Relaxed structures: Pm-3m CuAu3(110) on Cmcm CaAg(001)

2 cells of CuAu3(110) on 2 of CaAg(001), with [001] along [100]; the film is strained by −0.3% and −0.5% in the plane and +0.9% along its normal. The learned potential PET-MAD placed the film on the substrate, for up to three pairs of terminations. DFT then relaxed up to 6 Å on each side of the interface, with the rest of the substrate held and the rest of the film rigid, and the same atoms of each slab alone.

The interface (10 Ag, 30 Au, 10 Ca and 10 Cu atoms), relaxed in r2SCAN+rVV10:
60
Lattice="3.9794 0 0 0 11.2761 0 0 0 38.4" pbc="T T F"
Ca 1.989 4.098 7.248
Ca 3.978 9.736 7.248
Ag 1.991 0.926 7.273
Ag 0.002 6.564 7.273
Ca 0.001 1.609 9.511
Ag 3.978 4.778 9.497
Ca 1.99 7.247 9.511
Ag 1.989 10.416 9.497
Ag 1.99 0.824 11.814
Ca 1.99 4.038 11.814
Ag 0 6.462 11.814
Ca 0 9.676 11.814
Ca 1.987 7.261 13.92
Ag 3.976 4.828 14.135
Ag 1.987 10.543 14.147
Ca 3.974 1.59 14.443
Ag 3.972 6.726 16.187
Ca 1.98 4.208 16.596
Ag 1.979 0.999 16.821
Ca 1.975 9.259 16.853
Au 3.968 2.459 18.187
Au 3.966 10.963 18.421
Au 3.967 5.285 18.547
Au 3.964 7.995 18.606
Au 1.976 3.743 19.834
Cu 1.976 1.019 19.851
Au 1.975 9.521 19.925
Cu 1.976 6.614 19.992
Au 3.965 2.382 21.258
Au 3.964 10.882 21.345
Au 3.964 5.175 21.356
Au 3.964 8.063 21.384
Au 1.974 1.02 22.741
Cu 1.974 3.794 22.722
Au 1.974 6.62 22.752
Cu 1.974 9.473 22.759
Au 3.964 2.409 24.181
Au 3.964 5.228 24.181
Au 3.964 8.047 24.181
Au 3.964 10.866 24.181
Cu 1.974 1 25.607
Au 1.974 3.819 25.607
Cu 1.974 6.638 25.607
Au 1.974 9.457 25.607
Au 3.963 2.417 27.032
Au 3.963 5.218 27.033
Au 3.963 8.055 27.032
Au 3.963 10.856 27.033
Au 1.974 1 28.386
Cu 1.969 3.821 28.422
Au 1.974 6.638 28.386
Cu 1.969 9.459 28.422
Au 3.964 2.393 29.961
Au 3.963 5.249 29.965
Au 3.964 8.031 29.961
Au 3.963 10.887 29.965
Cu 1.975 1.003 31.007
Cu 1.975 6.641 31.007
Au 1.974 3.819 31.164
Au 1.974 9.458 31.164

The slab of Cmcm CaAg(001) alone (10 Ag and 10 Ca atoms), relaxed in r2SCAN+rVV10:
20
Lattice="3.9794 0 0 0 11.2761 0 0 0 22.4" pbc="T T F"
Ca 1.989 4.098 6.634
Ca 3.978 9.736 6.634
Ag 1.991 0.926 6.659
Ag 0.002 6.564 6.659
Ca 0.001 1.609 8.897
Ag 3.978 4.778 8.883
Ca 1.99 7.247 8.897
Ag 1.989 10.416 8.883
Ag 1.99 0.824 11.2
Ca 1.99 4.038 11.2
Ag 0 6.462 11.2
Ca 0 9.676 11.2
Ca 3.979 1.623 13.495
Ag 3.979 4.805 13.529
Ca 1.989 7.261 13.495
Ag 1.989 10.443 13.529
Ag 1.989 0.924 15.722
Ag 3.979 6.562 15.722
Ca 1.989 4.103 15.769
Ca 3.978 9.741 15.769

The strained slab of Pm-3m CuAu3(110) alone (30 Au and 10 Cu atoms), relaxed in r2SCAN+rVV10:
40
Lattice="3.9794 0 0 0 11.2761 0 0 0 25.92" pbc="T T F"
Au 3.96 2.338 6.661
Au 3.96 5.27 6.66
Au 3.96 7.973 6.662
Au 3.96 10.911 6.662
Cu 1.97 0.986 7.938
Cu 1.97 6.623 7.936
Au 1.971 3.805 7.98
Au 1.97 9.442 7.979
Au 3.961 2.403 9.461
Au 3.961 5.209 9.46
Au 3.96 8.041 9.461
Au 3.96 10.846 9.461
Au 1.971 0.987 10.845
Cu 1.971 3.807 10.847
Au 1.971 6.625 10.844
Cu 1.97 9.444 10.847
Au 3.961 2.396 12.29
Au 3.961 5.215 12.29
Au 3.961 8.034 12.29
Au 3.961 10.854 12.29
Cu 1.972 0.987 13.716
Au 1.972 3.806 13.716
Cu 1.972 6.625 13.716
Au 1.972 9.444 13.716
Au 3.961 2.405 15.14
Au 3.96 5.205 15.142
Au 3.961 8.043 15.14
Au 3.96 10.844 15.142
Au 1.971 0.987 16.495
Cu 1.966 3.808 16.531
Au 1.971 6.625 16.495
Cu 1.966 9.446 16.531
Au 3.962 2.38 18.07
Au 3.961 5.236 18.074
Au 3.962 8.018 18.07
Au 3.961 10.874 18.074
Cu 1.972 0.991 19.116
Cu 1.972 6.629 19.116
Au 1.972 3.807 19.273
Au 1.972 9.445 19.273

The interface (10 Ag, 30 Au, 10 Ca and 10 Cu atoms), relaxed in r2SCAN+rVV10:
60
Lattice="3.9794 0 0 0 11.2761 0 0 0 38.4" pbc="T T F"
Ag 1.991 0.926 6.983
Ca 1.989 4.098 6.958
Ag 0.002 6.564 6.983
Ca 3.978 9.736 6.958
Ca 0.001 1.609 9.221
Ag 3.978 4.778 9.207
Ca 1.99 7.247 9.221
Ag 1.989 10.416 9.207
Ag 1.99 0.824 11.524
Ca 1.99 4.038 11.524
Ag 0 6.462 11.524
Ca 0 9.676 11.524
Ca 3.638 1.664 13.87
Ag 0.227 4.821 13.9
Ca 2.323 7.301 13.866
Ag 1.761 10.458 13.897
Ag 1.265 0.836 16.057
Ag 0.701 6.491 16.055
Ca 2.716 4.188 16.714
Ca 3.222 9.82 16.725
Au 3.185 1.529 17.734
Au 2.76 7.16 17.742
Au 0.868 5.342 18.759
Au 1.094 10.984 18.759
Cu 1.096 2.623 18.992
Cu 0.869 8.26 18.995
Au 2.967 3.934 20.195
Au 2.975 9.573 20.195
Au 3.004 1.078 20.461
Au 2.94 6.715 20.466
Cu 0.971 5.368 21.73
Cu 0.993 11.009 21.729
Au 0.991 2.633 21.76
Au 0.973 8.273 21.761
Au 2.974 4.06 23.13
Au 2.97 9.699 23.13
Au 2.976 1.236 23.229
Au 2.967 6.874 23.23
Cu 0.982 2.599 24.604
Au 0.982 5.418 24.604
Cu 0.982 8.237 24.604
Au 0.982 11.056 24.604
Au 2.972 1.189 26.03
Au 2.972 4.008 26.03
Au 2.972 6.827 26.03
Au 2.972 9.646 26.03
Au 0.983 2.643 27.454
Cu 0.981 5.363 27.46
Au 0.983 8.281 27.454
Cu 0.981 11.001 27.46
Au 2.971 1.077 28.759
Au 2.971 6.715 28.759
Au 2.971 3.925 29.081
Au 2.971 9.563 29.081
Cu 0.983 2.6 30.204
Cu 0.983 8.238 30.204
Au 0.983 5.405 30.353
Au 0.983 11.043 30.353
Au 2.974 1.483 31.44
Au 2.974 7.121 31.44

The strained slab of Pm-3m CuAu3(110) alone (30 Au and 10 Cu atoms), relaxed in r2SCAN+rVV10:
40
Lattice="3.9794 0 0 0 11.2761 0 0 0 26.88" pbc="T T F"
Au 2.974 1.42 6.649
Au 2.974 7.059 6.647
Au 0.984 5.37 7.694
Au 0.984 11.009 7.696
Cu 0.984 2.58 7.837
Cu 0.984 8.217 7.838
Au 2.974 3.901 8.95
Au 2.974 9.539 8.951
Au 2.974 1.05 9.33
Au 2.973 6.688 9.329
Au 0.984 2.652 10.565
Cu 0.983 5.377 10.582
Au 0.984 8.289 10.566
Cu 0.985 11.013 10.58
Au 2.974 4.058 11.964
Au 2.974 9.696 11.964
Au 2.975 1.247 12.062
Au 2.974 6.884 12.062
Cu 0.985 2.603 13.425
Au 0.985 5.422 13.425
Cu 0.985 8.241 13.425
Au 0.985 11.06 13.425
Au 2.975 1.193 14.852
Au 2.975 4.012 14.852
Au 2.975 6.831 14.852
Au 2.975 9.65 14.852
Au 0.986 2.647 16.276
Cu 0.984 5.367 16.282
Au 0.986 8.285 16.276
Cu 0.984 11.005 16.282
Au 2.974 1.08 17.58
Au 2.974 6.718 17.58
Au 2.974 3.929 17.902
Au 2.974 9.567 17.902
Cu 0.986 2.604 19.026
Cu 0.986 8.242 19.026
Au 0.985 5.409 19.175
Au 0.985 11.047 19.175
Au 2.977 1.487 20.262
Au 2.977 7.125 20.262

The interface (10 Ag, 30 Au, 10 Ca and 10 Cu atoms), relaxed in r2SCAN+rVV10:
60
Lattice="3.9794 0 0 0 11.2761 0 0 0 38.4" pbc="T T F"
Ag 1.991 0.926 7.336
Ca 1.989 4.098 7.311
Ag 0.002 6.564 7.336
Ca 3.978 9.736 7.311
Ca 0.001 1.609 9.573
Ag 3.978 4.778 9.56
Ca 1.99 7.247 9.573
Ag 1.989 10.416 9.56
Ag 1.99 0.824 11.877
Ca 1.99 4.038 11.877
Ag 0 6.462 11.877
Ca 0 9.676 11.877
Ca 1.989 7.234 14.094
Ag 3.979 4.826 14.153
Ag 1.989 10.549 14.201
Ca 3.978 1.651 14.439
Ca 3.978 9.599 16.324
Ag 3.979 6.508 16.378
Ca 1.989 4.175 16.528
Ag 1.989 0.755 16.801
Au 3.978 2.497 17.878
Cu 3.979 0.022 18.565
Cu 3.979 5.107 18.629
Au 0 7.826 18.738
Au 1.989 9.652 18.664
Au 1.989 3.594 19.599
Au 1.989 0.91 19.906
Au 1.989 6.392 19.868
Au 0 10.28 21.012
Cu 0 2.004 21.255
Au 0 4.764 21.255
Cu 0 7.581 21.353
Au 1.99 8.972 22.505
Au 1.99 0.443 22.62
Au 1.99 3.288 22.566
Au 1.99 6.141 22.665
Au 0 1.945 24.039
Cu 0 4.764 24.039
Au 0 7.583 24.039
Cu 0 10.402 24.039
Au 1.99 0.536 25.465
Au 1.99 3.355 25.465
Au 1.99 6.174 25.465
Au 1.99 8.993 25.465
Cu 3.979 1.948 26.888
Au 0.001 4.766 26.901
Cu 3.979 7.586 26.888
Au 0.001 10.404 26.901
Au 1.989 0.547 28.288
Au 1.99 3.345 28.288
Au 1.989 6.186 28.288
Au 1.99 8.983 28.288
Au 0 1.946 29.786
Cu 3.979 4.768 29.823
Au 0 7.584 29.786
Cu 3.979 10.406 29.823
Au 1.99 0.482 31.109
Au 1.991 3.411 31.105
Au 1.99 6.12 31.109
Au 1.991 9.049 31.105

The strained slab of Pm-3m CuAu3(110) alone (30 Au and 10 Cu atoms), relaxed in r2SCAN+rVV10:
40
Lattice="3.9794 0 0 0 11.2761 0 0 0 25.92" pbc="T T F"
Au 0 1.942 6.672
Au 0 7.58 6.672
Cu 0 4.762 6.801
Cu 0 10.4 6.801
Au 1.99 0.512 7.858
Au 1.99 3.372 7.857
Au 1.99 6.151 7.858
Au 1.989 9.01 7.857
Cu 3.979 1.943 9.38
Au 0 4.762 9.407
Cu 3.979 7.581 9.38
Au 0 10.4 9.407
Au 1.99 0.543 10.769
Au 1.99 3.342 10.769
Au 1.99 6.181 10.769
Au 1.99 8.98 10.769
Au 0.001 1.943 12.203
Cu 0.001 4.762 12.203
Au 0.001 7.581 12.203
Cu 0.001 10.4 12.203
Au 1.99 0.533 13.629
Au 1.99 3.353 13.629
Au 1.99 6.171 13.629
Au 1.99 8.99 13.629
Cu 0 1.946 15.052
Au 0.001 4.763 15.064
Cu 0 7.584 15.052
Au 0.001 10.401 15.064
Au 1.99 0.545 16.451
Au 1.99 3.342 16.451
Au 1.99 6.183 16.451
Au 1.99 8.98 16.451
Au 0.001 1.943 17.95
Cu 0 4.766 17.987
Au 0.001 7.582 17.95
Cu 0 10.403 17.987
Au 1.991 0.48 19.272
Au 1.992 3.409 19.269
Au 1.991 6.118 19.272
Au 1.992 9.047 19.269
